Relaxed structures: BaReO3

In BaReO3, one O atom in 24 was replaced by F or P. All runs used one cell of 40 atoms, in which the atoms and the lattice relaxed.

BaReO3 (Pm-3m), relaxed in r2SCAN (VASP):
{"group": "Pm-3m", "cell": {"a": 4.033}, "sites": [["Ba", "1a", 0, 0, 0], ["O", "3c", 0, 0.5, 0.5], ["Re", "1b", 0.5, 0.5, 0.5]]}

F substituting for O in BaReO3 (Pm-3m), 1 in 24, relaxed in r2SCAN (VASP):
{"group": "P4/mmm", "cell": {"a": 8.014, "c": 8.25}, "sites": [["Ba", "4j", 0.254, 0.254, 0], ["Ba", "4k", 0.2521, 0.2521, 0.5], ["F", "1a", 0, 0, 0], ["O", "1b", 0, 0, 0.5], ["O", "1c", 0.5, 0.5, 0], ["O", "1d", 0.5, 0.5, 0.5], ["O", "2e", 0, 0.5, 0.5], ["O", "2f", 0, 0.5, 0], ["O", "8s", 0, 0.2495, 0.2492], ["O", "8t", 0.2499, 0.5, 0.2492], ["Re", "2g", 0, 0, 0.2624], ["Re", "2h", 0.5, 0.5, 0.2511], ["Re", "4i", 0, 0.5, 0.248]]}

F substituting for O in BaReO3 (Pm-3m), 1 in 24, relaxed in PBE (Quantum ESPRESSO):
{"group": "P4/mmm", "cell": {"a": 8.056, "c": 8.284}, "sites": [["Ba", "4j", 0.254, 0.254, 0], ["Ba", "4k", 0.2527, 0.2527, 0.5], ["F", "1a", 0, 0, 0], ["O", "1b", 0, 0, 0.5], ["O", "1c", 0.5, 0.5, 0], ["O", "1d", 0.5, 0.5, 0.5], ["O", "2e", 0, 0.5, 0.5], ["O", "2f", 0, 0.5, 0], ["O", "8s", 0, 0.2494, 0.2496], ["O", "8t", 0.2498, 0.5, 0.2491], ["Re", "2g", 0, 0, 0.2641], ["Re", "2h", 0.5, 0.5, 0.2509], ["Re", "4i", 0, 0.5, 0.248]]}

P substituting for O in BaReO3 (Pm-3m), 1 in 24, relaxed in r2SCAN (VASP):
{"group": "P4/mmm", "cell": {"a": 8.068, "c": 8.293}, "sites": [["Ba", "4j", 0.2615, 0.2615, 0], ["Ba", "4k", 0.2502, 0.2502, 0.5], ["O", "1b", 0, 0, 0.5], ["O", "1c", 0.5, 0.5, 0], ["O", "1d", 0.5, 0.5, 0.5], ["O", "2e", 0, 0.5, 0.5], ["O", "2f", 0, 0.5, 0], ["O", "8s", 0, 0.2534, 0.265], ["O", "8t", 0.2499, 0.5, 0.2509], ["P", "1a", 0, 0, 0], ["Re", "2g", 0, 0, 0.2538], ["Re", "2h", 0.5, 0.5, 0.2531], ["Re", "4i", 0, 0.5, 0.2536]]}

P substituting for O in BaReO3 (Pm-3m), 1 in 24, relaxed in PBE (Quantum ESPRESSO):
{"group": "P4/mmm", "cell": {"a": 8.098, "c": 8.351}, "sites": [["Ba", "4j", 0.2606, 0.2606, 0], ["Ba", "4k", 0.2507, 0.2507, 0.5], ["O", "1b", 0, 0, 0.5], ["O", "1c", 0.5, 0.5, 0], ["O", "1d", 0.5, 0.5, 0.5], ["O", "2e", 0, 0.5, 0.5], ["O", "2f", 0, 0.5, 0], ["O", "8s", 0, 0.2533, 0.2649], ["O", "8t", 0.2498, 0.5, 0.2511], ["P", "1a", 0, 0, 0], ["Re", "2g", 0, 0, 0.2558], ["Re", "2h", 0.5, 0.5, 0.2527], ["Re", "4i", 0, 0.5, 0.2541]]}
